Relaxed structures from a DFT study of these cases:
- a 2-atom Rh cluster on TiN(111), with a full layer of O in the places of the next N
- a single Rh adatom on TiN(111), with a full layer of O in the places of the next N
- a 3-atom Rh cluster on TiN(111), with a full layer of O in the places of the next N
- a 4-atom Rh cluster on TiN(111), with a full layer of O in the places of the next N
- a 5-atom Rh cluster on TiN(111), with a full layer of O in the places of the next N
- a 6-atom Rh cluster on TiN(111), with a full layer of O in the places of the next N

They can include metastable forms and reference structures, such as a clean host or a free molecule. Learned potentials proposed many of the starting structures, and made any amorphous part.

A slab (N36O24Rh5Ti48, net moment 0.8 μB), relaxed in PBEsol with the first 48 atoms held:
113
Lattice="10.3475 0 0 -5.1737 8.9612 0 0 0 27.7" pbc="T T F"
O 1.725 0 2
O 6.898 0 2
O -0.862 1.494 2
O 4.311 1.494 2
O 1.725 2.987 2
O 6.898 2.987 2
O -0.862 4.481 2
O 4.311 4.481 2
O -3.449 5.974 2
O 1.725 5.974 2
O -0.862 7.468 2
O 4.311 7.468 2
Ti 3.449 0 2.95
Ti 8.623 0 2.95
Ti 0.862 1.494 2.95
Ti 6.036 1.494 2.95
Ti -1.725 2.987 2.95
Ti 3.449 2.987 2.95
Ti 0.862 4.481 2.95
Ti 6.036 4.481 2.95
Ti -1.725 5.974 2.95
Ti 3.449 5.974 2.95
Ti -4.312 7.468 2.95
Ti 0.862 7.468 2.95
N 0 0 4.17
N 5.174 0 4.17
N 2.587 1.494 4.17
N 7.761 1.494 4.17
N 0 2.987 4.17
N 5.174 2.987 4.17
N -2.587 4.481 4.17
N 2.587 4.481 4.17
N 0 5.974 4.17
N 5.174 5.974 4.17
N -2.587 7.468 4.17
N 2.587 7.468 4.17
Ti 1.725 0 5.389
Ti 6.898 0 5.389
Ti -0.862 1.494 5.389
Ti 4.311 1.494 5.389
Ti 1.725 2.987 5.389
Ti 6.898 2.987 5.389
Ti -0.862 4.481 5.389
Ti 4.311 4.481 5.389
Ti -3.449 5.974 5.389
Ti 1.725 5.974 5.389
Ti -0.862 7.468 5.389
Ti 4.311 7.468 5.389
N 3.455 0.004 6.604
N 0.865 1.494 6.594
N 6.022 1.494 6.602
N 3.455 2.983 6.604
N 8.61 2.994 6.58
N 0.873 4.48 6.587
N 6.038 4.479 6.599
N -1.715 5.984 6.593
N 3.458 5.965 6.593
N -4.301 7.469 6.587
N 0.865 7.47 6.599
N 3.437 8.954 6.58
Ti 2.598 1.494 7.813
Ti 7.77 1.494 7.766
Ti -0.019 3.003 7.753
Ti 5.174 2.997 7.815
Ti -2.571 4.499 7.787
Ti 2.593 4.475 7.81
Ti 0.021 5.961 7.788
Ti 5.195 5.987 7.788
Ti 2.603 7.45 7.787
Ti -2.581 7.474 7.81
Ti 5.155 8.945 7.753
Ti 0 8.952 7.815
N 9.414 1.494 8.952
N 1.736 3.013 9
N 6.906 2.989 9.013
N -0.857 4.478 9.008
N -3.437 5.985 9.019
N 1.737 5.963 9.019
N 4.317 7.471 9.008
N -3.438 8.936 9
N 1.732 8.96 9.013
N 4.316 1.494 9.078
N 4.314 4.456 9.06
N -0.86 7.493 9.06
Ti 0.732 1.493 10.036
Ti 8.61 3.006 10.249
Ti 0.844 4.455 10.214
Ti 6.077 4.549 10.237
Ti -1.696 5.978 10.222
Ti 3.478 5.971 10.221
Ti 0.903 7.399 10.236
Ti 6.018 7.494 10.214
Ti 3.436 8.943 10.25
Ti 6.062 1.494 10.279
Ti 3.509 0.027 10.446
Ti 3.509 2.961 10.445
O 2.327 1.494 11.018
O -0.007 0.029 11.207
O 7.812 1.494 11.18
O -0.006 2.958 11.208
O -2.551 4.486 11.182
O 0.02 5.961 11.191
O 5.194 5.988 11.191
O 2.623 7.463 11.182
O 5.362 3.103 11.29
O 2.568 4.534 11.297
O -2.606 7.415 11.297
O 0.187 8.846 11.29
Rh 4.576 1.494 12.325
Rh 1.381 1.496 12.832
Rh 2.981 3.299 12.949
Rh -2.195 8.652 12.949
Rh 3.112 1.495 14.617

A slab (N36O24Rh6Ti48, net moment 6.3 μB), relaxed in r2SCAN+rVV10 with the first 48 atoms held:
114
Lattice="10.3475 0 0 -5.1737 8.9612 0 0 0 27.7" pbc="T T F"
O 1.725 0 2
O 6.898 0 2
O -0.862 1.494 2
O 4.311 1.494 2
O 1.725 2.987 2
O 6.898 2.987 2
O -0.862 4.481 2
O 4.311 4.481 2
O -3.449 5.974 2
O 1.725 5.974 2
O -0.862 7.468 2
O 4.311 7.468 2
Ti 3.449 0 2.95
Ti 8.623 0 2.95
Ti 0.862 1.494 2.95
Ti 6.036 1.494 2.95
Ti -1.725 2.987 2.95
Ti 3.449 2.987 2.95
Ti 0.862 4.481 2.95
Ti 6.036 4.481 2.95
Ti -1.725 5.974 2.95
Ti 3.449 5.974 2.95
Ti -4.312 7.468 2.95
Ti 0.862 7.468 2.95
N 0 0 4.17
N 5.174 0 4.17
N 2.587 1.494 4.17
N 7.761 1.494 4.17
N 0 2.987 4.17
N 5.174 2.987 4.17
N -2.587 4.481 4.17
N 2.587 4.481 4.17
N 0 5.974 4.17
N 5.174 5.974 4.17
N -2.587 7.468 4.17
N 2.587 7.468 4.17
Ti 1.725 0 5.389
Ti 6.898 0 5.389
Ti -0.862 1.494 5.389
Ti 4.311 1.494 5.389
Ti 1.725 2.987 5.389
Ti 6.898 2.987 5.389
Ti -0.862 4.481 5.389
Ti 4.311 4.481 5.389
Ti -3.449 5.974 5.389
Ti 1.725 5.974 5.389
Ti -0.862 7.468 5.389
Ti 4.311 7.468 5.389
N 3.451 0 6.615
N 8.624 0.008 6.61
N 0.862 1.499 6.601
N 6.038 1.496 6.608
N -1.727 2.992 6.619
N 3.457 2.988 6.611
N 0.863 4.485 6.609
N 6.042 4.476 6.62
N -1.727 5.975 6.608
N 3.455 5.973 6.597
N -4.31 7.468 6.611
N 0.861 7.47 6.615
Ti 0.009 0.013 7.817
Ti 5.178 0.021 7.83
Ti 2.581 1.502 7.818
Ti 7.747 1.498 7.842
Ti 0.009 2.987 7.823
Ti 5.188 2.971 7.848
Ti -2.575 4.503 7.846
Ti 2.598 4.489 7.821
Ti -0.022 5.977 7.829
Ti 5.171 5.971 7.817
Ti -2.579 7.458 7.838
Ti 2.605 7.459 7.797
N 1.71 0.013 9.039
N 1.722 2.978 9.039
N 4.311 4.495 9.05
N 1.75 5.962 9.026
N 4.3 7.469 9.046
N 6.903 0.024 9.064
N 4.34 1.503 9.079
N 9.485 1.491 9.053
N 6.886 2.97 9.087
N -0.877 4.498 9.084
N -3.427 5.977 9.081
N -0.879 7.442 9.062
Ti 3.434 0.011 10.185
Ti 3.423 3.019 10.236
Ti 0.877 4.442 10.24
Ti 6.026 4.506 10.247
Ti 0.909 7.457 10.171
Ti 6.009 7.473 10.243
Ti 8.632 0.002 10.306
Ti 0.837 1.502 10.296
Ti -1.716 2.978 10.26
Ti 3.461 5.974 10.332
Ti -1.724 5.965 10.44
Ti 6.023 1.501 10.471
O 0.003 0.006 11.239
O 0.009 2.993 11.242
O 2.589 4.503 11.243
O 5.167 5.993 11.242
O 2.598 7.46 11.233
O -0.007 8.842 11.226
O 2.551 1.531 11.286
O 7.802 1.478 11.274
O 5.129 3.061 11.309
O 7.703 4.387 11.346
O 0.124 5.975 11.263
O -2.654 7.553 11.27
Rh 5.613 1.95 13.013
Rh -1.962 5.454 13.01
Rh 3.152 1.194 13.232
Rh -0.19 8.465 13.238
Rh 0.355 6.107 13.266
Rh -2.586 7.722 13.386

A slab (N36O24Rh6Ti48, net moment 6.7 μB), relaxed in r2SCAN+rVV10 with the first 48 atoms held:
114
Lattice="10.3475 0 0 -5.1737 8.9612 0 0 0 27.7" pbc="T T F"
O 1.725 0 2
O 6.898 0 2
O -0.862 1.494 2
O 4.311 1.494 2
O 1.725 2.987 2
O 6.898 2.987 2
O -0.862 4.481 2
O 4.311 4.481 2
O -3.449 5.974 2
O 1.725 5.974 2
O -0.862 7.468 2
O 4.311 7.468 2
Ti 3.449 0 2.95
Ti 8.623 0 2.95
Ti 0.862 1.494 2.95
Ti 6.036 1.494 2.95
Ti -1.725 2.987 2.95
Ti 3.449 2.987 2.95
Ti 0.862 4.481 2.95
Ti 6.036 4.481 2.95
Ti -1.725 5.974 2.95
Ti 3.449 5.974 2.95
Ti -4.312 7.468 2.95
Ti 0.862 7.468 2.95
N 0 0 4.17
N 5.174 0 4.17
N 2.587 1.494 4.17
N 7.761 1.494 4.17
N 0 2.987 4.17
N 5.174 2.987 4.17
N -2.587 4.481 4.17
N 2.587 4.481 4.17
N 0 5.974 4.17
N 5.174 5.974 4.17
N -2.587 7.468 4.17
N 2.587 7.468 4.17
Ti 1.725 0 5.389
Ti 6.898 0 5.389
Ti -0.862 1.494 5.389
Ti 4.311 1.494 5.389
Ti 1.725 2.987 5.389
Ti 6.898 2.987 5.389
Ti -0.862 4.481 5.389
Ti 4.311 4.481 5.389
Ti -3.449 5.974 5.389
Ti 1.725 5.974 5.389
Ti -0.862 7.468 5.389
Ti 4.311 7.468 5.389
N 3.445 0.002 6.61
N 8.621 0.002 6.61
N 0.861 1.494 6.614
N 6.038 1.497 6.614
N -1.721 2.988 6.612
N 3.451 2.988 6.613
N 0.864 4.483 6.613
N 6.04 4.478 6.615
N -1.723 5.974 6.612
N 3.449 5.973 6.614
N 0.86 7.47 6.612
N 6.034 7.465 6.611
Ti 5.166 0.003 7.823
Ti 2.583 1.503 7.837
Ti 7.764 1.502 7.836
Ti 0.01 2.993 7.834
Ti 5.17 2.991 7.84
Ti -2.58 4.477 7.842
Ti 2.589 4.474 7.842
Ti 0.002 5.977 7.83
Ti 5.176 5.968 7.826
Ti -2.592 7.465 7.827
Ti 2.583 7.47 7.824
Ti 5.173 8.954 7.825
N -3.448 8.955 9.048
N 4.316 1.492 9.06
N 9.476 1.49 9.06
N 1.725 2.988 9.066
N 6.9 2.986 9.066
N -0.87 4.48 9.066
N 4.32 4.483 9.066
N 1.719 5.983 9.059
N 6.894 5.978 9.061
N -0.858 7.461 9.055
N 4.314 7.479 9.057
N 1.732 8.96 9.059
Ti 0.847 1.483 10.238
Ti 0.849 4.477 10.236
Ti 3.453 5.999 10.239
Ti 8.63 0.003 10.332
Ti 6.049 1.474 10.279
Ti 3.451 2.99 10.257
Ti 8.6 2.997 10.308
Ti 6.058 4.48 10.274
Ti -1.745 5.985 10.282
Ti -4.29 7.495 10.291
Ti 0.874 7.49 10.297
Ti -1.703 8.943 10.258
O 7.767 1.485 11.248
O 2.587 4.517 11.237
O 2.587 7.474 11.241
O -0.008 8.96 11.249
O 2.581 1.441 11.288
O -0.017 2.957 11.318
O 5.2 2.957 11.316
O -2.574 4.483 11.259
O -0.024 6.017 11.314
O 5.188 6.004 11.307
O -2.591 7.469 11.255
O 5.171 8.954 11.254
Rh 4.393 3.01 13.249
Rh 0.265 5.421 13.249
Rh 4.892 5.419 13.245
Rh 2.562 1.46 13.316
Rh 0.72 3.007 13.28
Rh 2.569 4.723 13.393

A slab (N36O24Rh6Ti48, net moment 7.6 μB), relaxed in r2SCAN+rVV10 with the first 48 atoms held:
114
Lattice="10.3475 0 0 -5.1737 8.9612 0 0 0 27.7" pbc="T T F"
O 1.725 0 2
O 6.898 0 2
O -0.862 1.494 2
O 4.311 1.494 2
O 1.725 2.987 2
O 6.898 2.987 2
O -0.862 4.481 2
O 4.311 4.481 2
O -3.449 5.974 2
O 1.725 5.974 2
O -0.862 7.468 2
O 4.311 7.468 2
Ti 3.449 0 2.95
Ti 8.623 0 2.95
Ti 0.862 1.494 2.95
Ti 6.036 1.494 2.95
Ti -1.725 2.987 2.95
Ti 3.449 2.987 2.95
Ti 0.862 4.481 2.95
Ti 6.036 4.481 2.95
Ti -1.725 5.974 2.95
Ti 3.449 5.974 2.95
Ti -4.312 7.468 2.95
Ti 0.862 7.468 2.95
N 0 0 4.17
N 5.174 0 4.17
N 2.587 1.494 4.17
N 7.761 1.494 4.17
N 0 2.987 4.17
N 5.174 2.987 4.17
N -2.587 4.481 4.17
N 2.587 4.481 4.17
N 0 5.974 4.17
N 5.174 5.974 4.17
N -2.587 7.468 4.17
N 2.587 7.468 4.17
Ti 1.725 0 5.389
Ti 6.898 0 5.389
Ti -0.862 1.494 5.389
Ti 4.311 1.494 5.389
Ti 1.725 2.987 5.389
Ti 6.898 2.987 5.389
Ti -0.862 4.481 5.389
Ti 4.311 4.481 5.389
Ti -3.449 5.974 5.389
Ti 1.725 5.974 5.389
Ti -0.862 7.468 5.389
Ti 4.311 7.468 5.389
N 3.446 0.001 6.608
N 0.858 1.492 6.608
N 6.037 1.494 6.606
N -1.725 2.988 6.609
N 3.446 2.989 6.612
N 0.862 4.481 6.612
N 6.039 4.484 6.613
N -1.722 5.978 6.608
N 3.45 5.972 6.613
N 0.862 7.467 6.612
N 6.036 7.465 6.612
N 3.447 8.958 6.612
Ti 5.17 0.007 7.817
Ti 2.576 1.494 7.819
Ti 7.759 1.496 7.82
Ti 0.003 2.985 7.828
Ti 5.174 2.986 7.814
Ti -2.577 4.489 7.827
Ti 2.582 4.486 7.84
Ti 0.004 5.972 7.831
Ti 5.167 5.974 7.836
Ti -2.585 7.465 7.834
Ti 2.585 7.454 7.83
Ti 5.172 8.958 7.83
N 6.894 0.015 9.048
N -0.863 1.501 9.05
N 4.321 1.486 9.052
N 1.722 2.976 9.057
N 6.892 2.983 9.055
N -0.872 4.483 9.061
N 4.317 4.489 9.066
N -3.45 5.974 9.065
N 1.733 5.977 9.07
N -0.87 7.464 9.053
N 4.313 7.463 9.07
N -3.445 8.958 9.057
Ti 3.472 2.975 10.233
Ti 0.85 4.482 10.225
Ti 0.838 7.483 10.231
Ti 8.65 0.029 10.253
Ti 0.857 1.472 10.26
Ti 6.038 1.492 10.329
Ti 8.604 2.986 10.276
Ti 6.052 4.467 10.283
Ti -1.745 5.971 10.302
Ti 3.454 5.986 10.305
Ti -4.295 7.484 10.283
Ti -1.715 8.941 10.279
O 7.75 1.492 11.248
O 5.178 2.98 11.239
O 2.589 4.433 11.235
O 5.176 0.016 11.252
O 2.6 1.477 11.302
O -0.031 2.963 11.298
O -2.575 4.478 11.253
O -0.013 5.996 11.319
O 5.23 5.962 11.329
O -2.58 7.472 11.254
O 2.552 7.543 11.276
O 5.167 8.955 11.253
Rh 4.23 6.024 13.181
Rh 2.39 1.8 13.315
Rh 0.322 3.35 13.289
Rh 0.743 5.794 13.288
Rh 2.37 7.54 13.304
Rh 2.681 4.232 13.383

A slab (N36O24Rh6Ti48, net moment 5.1 μB), relaxed in r2SCAN+rVV10 with the first 48 atoms held:
114
Lattice="10.3475 0 0 -5.1737 8.9612 0 0 0 27.7" pbc="T T F"
O 1.725 0 2
O 6.898 0 2
O -0.862 1.494 2
O 4.311 1.494 2
O 1.725 2.987 2
O 6.898 2.987 2
O -0.862 4.481 2
O 4.311 4.481 2
O -3.449 5.974 2
O 1.725 5.974 2
O -0.862 7.468 2
O 4.311 7.468 2
Ti 3.449 0 2.95
Ti 8.623 0 2.95
Ti 0.862 1.494 2.95
Ti 6.036 1.494 2.95
Ti -1.725 2.987 2.95
Ti 3.449 2.987 2.95
Ti 0.862 4.481 2.95
Ti 6.036 4.481 2.95
Ti -1.725 5.974 2.95
Ti 3.449 5.974 2.95
Ti -4.312 7.468 2.95
Ti 0.862 7.468 2.95
N 0 0 4.17
N 5.174 0 4.17
N 2.587 1.494 4.17
N 7.761 1.494 4.17
N 0 2.987 4.17
N 5.174 2.987 4.17
N -2.587 4.481 4.17
N 2.587 4.481 4.17
N 0 5.974 4.17
N 5.174 5.974 4.17
N -2.587 7.468 4.17
N 2.587 7.468 4.17
Ti 1.725 0 5.389
Ti 6.898 0 5.389
Ti -0.862 1.494 5.389
Ti 4.311 1.494 5.389
Ti 1.725 2.987 5.389
Ti 6.898 2.987 5.389
Ti -0.862 4.481 5.389
Ti 4.311 4.481 5.389
Ti -3.449 5.974 5.389
Ti 1.725 5.974 5.389
Ti -0.862 7.468 5.389
Ti 4.311 7.468 5.389
N 3.449 0.002 6.613
N 8.625 0.003 6.608
N 0.862 1.499 6.609
N 6.037 1.49 6.608
N 3.449 2.988 6.611
N 8.621 2.987 6.613
N 0.86 4.484 6.613
N 6.038 4.477 6.612
N -1.727 5.975 6.613
N 3.447 5.974 6.605
N -4.311 7.47 6.612
N 0.861 7.468 6.613
Ti 0.005 0.012 7.823
Ti 2.579 1.494 7.828
Ti 7.752 1.489 7.835
Ti -0.001 2.995 7.837
Ti 5.178 2.975 7.823
Ti -2.584 4.484 7.832
Ti 2.585 4.486 7.824
Ti -0.013 5.981 7.834
Ti 5.167 5.972 7.808
Ti -2.582 7.471 7.839
Ti 2.593 7.47 7.823
Ti -0.006 8.96 7.829
N 1.717 0.008 9.056
N 6.901 0.013 9.059
N 4.319 1.495 9.059
N 9.482 1.487 9.061
N 1.73 2.986 9.051
N 6.897 2.985 9.065
N -0.866 4.482 9.073
N 4.314 4.494 9.05
N 1.736 5.972 9.054
N 6.9 5.96 9.059
N -0.865 7.456 9.068
N 4.293 7.466 9.051
Ti 0.889 7.493 10.231
Ti 6.003 7.454 10.21
Ti -1.718 8.955 10.23
Ti 8.609 0.005 10.301
Ti 0.852 1.504 10.271
Ti 6.042 1.511 10.313
Ti 3.465 3.018 10.256
Ti 8.635 2.963 10.271
Ti 0.881 4.438 10.263
Ti 6.016 4.476 10.283
Ti -1.709 5.95 10.308
Ti 3.444 5.977 10.332
O 5.168 5.974 11.241
O -2.658 7.45 11.211
O 5.178 0.005 11.318
O 2.614 1.546 11.294
O 7.757 1.487 11.253
O 0.001 2.994 11.261
O 5.169 2.98 11.252
O 7.725 4.428 11.324
O 2.595 4.493 11.251
O 0.087 5.986 11.298
O 2.597 7.46 11.254
O 5.156 8.956 11.319
Rh 0.851 0.27 13.232
Rh 2.896 1.543 13.25
Rh -1.922 5.167 13.152
Rh 0.185 6.297 13.248
Rh -0.958 8.458 13.197
Rh -2.988 7.281 13.333

A slab (N36O24Rh6Ti48, net moment 5.8 μB), relaxed in r2SCAN+rVV10 with the first 48 atoms held:
114
Lattice="10.3475 0 0 -5.1737 8.9612 0 0 0 27.7" pbc="T T F"
O 1.725 0 2
O 6.898 0 2
O -0.862 1.494 2
O 4.311 1.494 2
O 1.725 2.987 2
O 6.898 2.987 2
O -0.862 4.481 2
O 4.311 4.481 2
O -3.449 5.974 2
O 1.725 5.974 2
O -0.862 7.468 2
O 4.311 7.468 2
Ti 3.449 0 2.95
Ti 8.623 0 2.95
Ti 0.862 1.494 2.95
Ti 6.036 1.494 2.95
Ti -1.725 2.987 2.95
Ti 3.449 2.987 2.95
Ti 0.862 4.481 2.95
Ti 6.036 4.481 2.95
Ti -1.725 5.974 2.95
Ti 3.449 5.974 2.95
Ti -4.312 7.468 2.95
Ti 0.862 7.468 2.95
N 0 0 4.17
N 5.174 0 4.17
N 2.587 1.494 4.17
N 7.761 1.494 4.17
N 0 2.987 4.17
N 5.174 2.987 4.17
N -2.587 4.481 4.17
N 2.587 4.481 4.17
N 0 5.974 4.17
N 5.174 5.974 4.17
N -2.587 7.468 4.17
N 2.587 7.468 4.17
Ti 1.725 0 5.389
Ti 6.898 0 5.389
Ti -0.862 1.494 5.389
Ti 4.311 1.494 5.389
Ti 1.725 2.987 5.389
Ti 6.898 2.987 5.389
Ti -0.862 4.481 5.389
Ti 4.311 4.481 5.389
Ti -3.449 5.974 5.389
Ti 1.725 5.974 5.389
Ti -0.862 7.468 5.389
Ti 4.311 7.468 5.389
N 8.623 0.004 6.608
N 0.867 1.496 6.608
N 6.03 1.493 6.612
N -1.723 2.991 6.61
N 3.45 2.984 6.612
N 0.866 4.484 6.608
N 6.034 4.478 6.61
N -1.725 5.974 6.61
N 3.451 5.977 6.61
N -4.311 7.467 6.61
N 0.861 7.471 6.609
N -1.728 8.958 6.611
Ti 0.001 0.007 7.814
Ti 5.164 0 7.832
Ti 2.591 1.488 7.836
Ti 7.754 1.499 7.813
Ti 0.006 2.993 7.812
Ti 5.172 2.99 7.837
Ti 2.595 4.481 7.822
Ti 7.751 4.487 7.829
Ti 0.002 5.977 7.823
Ti 5.182 5.97 7.83
Ti -2.591 7.461 7.835
Ti 2.586 7.476 7.813
N -0.85 4.478 9.048
N 4.302 7.479 9.047
N 1.726 0.01 9.065
N -0.854 1.481 9.05
N 4.314 1.496 9.07
N 1.721 2.987 9.066
N 6.894 2.978 9.053
N 4.306 4.478 9.061
N 1.712 5.976 9.056
N 6.897 5.973 9.062
N -0.858 7.474 9.065
N 1.727 8.956 9.062
Ti 8.635 2.949 10.239
Ti 6.03 4.478 10.236
Ti -1.712 5.985 10.243
Ti -4.313 7.489 10.235
Ti 3.461 0.018 10.292
Ti 0.873 1.489 10.321
Ti 6.036 1.476 10.279
Ti 3.443 2.985 10.284
Ti 0.862 4.474 10.314
Ti 3.415 5.965 10.251
Ti 0.851 7.462 10.316
Ti 3.444 8.952 10.32
O 10.335 0.008 11.243
O 7.768 1.494 11.24
O -0.003 2.994 11.249
O -2.543 4.435 11.233
O 2.588 4.49 11.246
O 2.588 7.474 11.241
O 2.58 1.494 11.254
O 5.177 2.968 11.342
O 0.005 5.965 11.255
O 5.122 6.029 11.252
O -2.59 7.475 11.326
O 0.002 8.951 11.255
Rh 5.701 3.617 13.303
Rh -2.322 4.143 13.265
Rh 5.287 6.043 13.312
Rh -2.78 6.631 13.272
Rh -2.5 5.32 15.325
Rh 5.577 4.835 15.395

A slab (N36O24Rh6Ti48, net moment 9.1 μB), relaxed in r2SCAN+rVV10 with the first 48 atoms held:
114
Lattice="10.3475 0 0 -5.1737 8.9612 0 0 0 27.7" pbc="T T F"
O 1.725 0 2
O 6.898 0 2
O -0.862 1.494 2
O 4.311 1.494 2
O 1.725 2.987 2
O 6.898 2.987 2
O -0.862 4.481 2
O 4.311 4.481 2
O -3.449 5.974 2
O 1.725 5.974 2
O -0.862 7.468 2
O 4.311 7.468 2
Ti 3.449 0 2.95
Ti 8.623 0 2.95
Ti 0.862 1.494 2.95
Ti 6.036 1.494 2.95
Ti -1.725 2.987 2.95
Ti 3.449 2.987 2.95
Ti 0.862 4.481 2.95
Ti 6.036 4.481 2.95
Ti -1.725 5.974 2.95
Ti 3.449 5.974 2.95
Ti -4.312 7.468 2.95
Ti 0.862 7.468 2.95
N 0 0 4.17
N 5.174 0 4.17
N 2.587 1.494 4.17
N 7.761 1.494 4.17
N 0 2.987 4.17
N 5.174 2.987 4.17
N -2.587 4.481 4.17
N 2.587 4.481 4.17
N 0 5.974 4.17
N 5.174 5.974 4.17
N -2.587 7.468 4.17
N 2.587 7.468 4.17
Ti 1.725 0 5.389
Ti 6.898 0 5.389
Ti -0.862 1.494 5.389
Ti 4.311 1.494 5.389
Ti 1.725 2.987 5.389
Ti 6.898 2.987 5.389
Ti -0.862 4.481 5.389
Ti 4.311 4.481 5.389
Ti -3.449 5.974 5.389
Ti 1.725 5.974 5.389
Ti -0.862 7.468 5.389
Ti 4.311 7.468 5.389
N 3.451 0.002 6.61
N 0.862 1.493 6.609
N 6.033 1.493 6.61
N 3.446 2.992 6.609
N 8.62 2.982 6.608
N 0.86 4.481 6.61
N 6.036 4.481 6.609
N -1.723 5.973 6.61
N 3.45 5.977 6.61
N -4.306 7.468 6.608
N 0.862 7.467 6.607
N 3.45 8.958 6.61
Ti 2.587 1.499 7.817
Ti 7.755 1.484 7.825
Ti -0.006 2.985 7.816
Ti 5.169 2.987 7.816
Ti 2.582 4.489 7.827
Ti 7.762 4.474 7.816
Ti 0.004 5.981 7.831
Ti 5.177 5.977 7.817
Ti -2.578 7.467 7.827
Ti 2.578 7.467 7.828
Ti -5.171 8.957 7.816
Ti 0.004 8.952 7.828
N 1.717 0.002 9.059
N 6.9 0.004 9.06
N -0.858 1.5 9.059
N 4.309 1.5 9.055
N 1.728 2.981 9.059
N 6.901 2.994 9.059
N -0.866 4.474 9.055
N 4.316 4.475 9.06
N 1.728 5.971 9.06
N 6.891 5.974 9.06
N -0.866 7.469 9.059
N 4.318 7.469 9.056
Ti 0.864 7.47 10.216
Ti 3.435 0.003 10.262
Ti 8.633 0.02 10.267
Ti 0.866 1.498 10.306
Ti 6.048 1.514 10.268
Ti -1.721 2.993 10.317
Ti 3.451 2.993 10.321
Ti 0.872 4.467 10.26
Ti 6.038 4.488 10.306
Ti -1.741 5.977 10.262
Ti 3.457 5.963 10.264
Ti -4.309 7.473 10.321
O 2.589 1.501 11.242
O 7.76 1.494 11.239
O -0.007 2.983 11.243
O 5.168 2.99 11.242
O 2.589 4.479 11.238
O 7.761 4.473 11.243
O 5.18 5.979 11.242
O -2.589 7.469 11.237
O -5.168 8.958 11.242
O 5.15 0.042 11.293
O -0.023 5.934 11.291
O 2.634 7.47 11.296
Rh 0.111 6.185 13.347
Rh 2.286 7.47 13.351
Rh 0.083 8.71 13.352
Rh 1.552 6.194 15.417
Rh -0.642 7.423 15.412
Rh 1.517 8.693 15.432

A slab (N36O24Rh6Ti48, net moment 3.3 μB), relaxed in r2SCAN+rVV10 with the first 48 atoms held:
114
Lattice="10.3475 0 0 -5.1737 8.9612 0 0 0 27.7" pbc="T T F"
O 1.725 0 2
O 6.898 0 2
O -0.862 1.494 2
O 4.311 1.494 2
O 1.725 2.987 2
O 6.898 2.987 2
O -0.862 4.481 2
O 4.311 4.481 2
O -3.449 5.974 2
O 1.725 5.974 2
O -0.862 7.468 2
O 4.311 7.468 2
Ti 3.449 0 2.95
Ti 8.623 0 2.95
Ti 0.862 1.494 2.95
Ti 6.036 1.494 2.95
Ti -1.725 2.987 2.95
Ti 3.449 2.987 2.95
Ti 0.862 4.481 2.95
Ti 6.036 4.481 2.95
Ti -1.725 5.974 2.95
Ti 3.449 5.974 2.95
Ti -4.312 7.468 2.95
Ti 0.862 7.468 2.95
N 0 0 4.17
N 5.174 0 4.17
N 2.587 1.494 4.17
N 7.761 1.494 4.17
N 0 2.987 4.17
N 5.174 2.987 4.17
N -2.587 4.481 4.17
N 2.587 4.481 4.17
N 0 5.974 4.17
N 5.174 5.974 4.17
N -2.587 7.468 4.17
N 2.587 7.468 4.17
Ti 1.725 0 5.389
Ti 6.898 0 5.389
Ti -0.862 1.494 5.389
Ti 4.311 1.494 5.389
Ti 1.725 2.987 5.389
Ti 6.898 2.987 5.389
Ti -0.862 4.481 5.389
Ti 4.311 4.481 5.389
Ti -3.449 5.974 5.389
Ti 1.725 5.974 5.389
Ti -0.862 7.468 5.389
Ti 4.311 7.468 5.389
N 3.451 -0.001 6.609
N 0.876 1.507 6.589
N 6.05 1.479 6.589
N -1.723 2.987 6.608
N 3.453 3 6.6
N 0.87 4.485 6.607
N 6.03 4.491 6.615
N -1.751 5.974 6.605
N 3.45 5.974 6.613
N 0.87 7.463 6.607
N 6.03 7.457 6.615
N 3.452 8.948 6.6
Ti 0.028 0.036 7.766
Ti 2.603 1.524 7.791
Ti 7.776 1.461 7.792
Ti 5.202 2.95 7.766
Ti 0.025 2.992 7.798
Ti 7.748 4.472 7.814
Ti -0.047 5.973 7.757
Ti -2.6 7.476 7.814
Ti 0.025 8.956 7.799
Ti 2.603 4.518 7.87
Ti 5.129 5.974 7.868
Ti 2.603 7.43 7.87
N -0.856 1.496 9.038
N 4.318 1.491 9.039
N 1.728 3 9.042
N 4.349 4.355 8.959
N -0.875 4.488 9.044
N 1.651 5.974 9.001
N -0.875 7.46 9.044
N 4.349 7.592 8.959
N 1.728 8.948 9.043
N 6.899 2.99 9.057
N 6.892 5.974 9.074
N -3.449 8.959 9.056
Ti 3.426 3.058 10.228
Ti 3.426 8.891 10.228
Ti 3.469 0.04 10.313
Ti 0.881 1.518 10.268
Ti 6.057 1.47 10.267
Ti 8.64 2.949 10.312
Ti 0.913 4.526 10.257
Ti 0.914 7.422 10.257
Ti 5.944 4.536 10.374
Ti -1.75 5.974 10.361
Ti 5.944 7.413 10.373
O 4.717 5.974 10.764
O 5.17 0 11.195
O 2.598 1.493 11.204
O 7.772 1.494 11.204
O -0.003 2.986 11.195
O -0.003 5.974 11.228
O 0.001 0.076 11.295
O 5.175 2.912 11.295
O -2.51 4.365 11.293
O 2.516 4.445 11.322
O 2.517 7.504 11.322
O -2.509 7.583 11.292
Ti 3.489 5.974 12.176
Rh -3.387 5.975 12.329
Rh 5.33 4.184 12.945
Rh 5.33 7.765 12.944
Rh 3.331 4.719 14.302
Rh 3.331 7.23 14.302
Rh 5.486 5.975 14.7
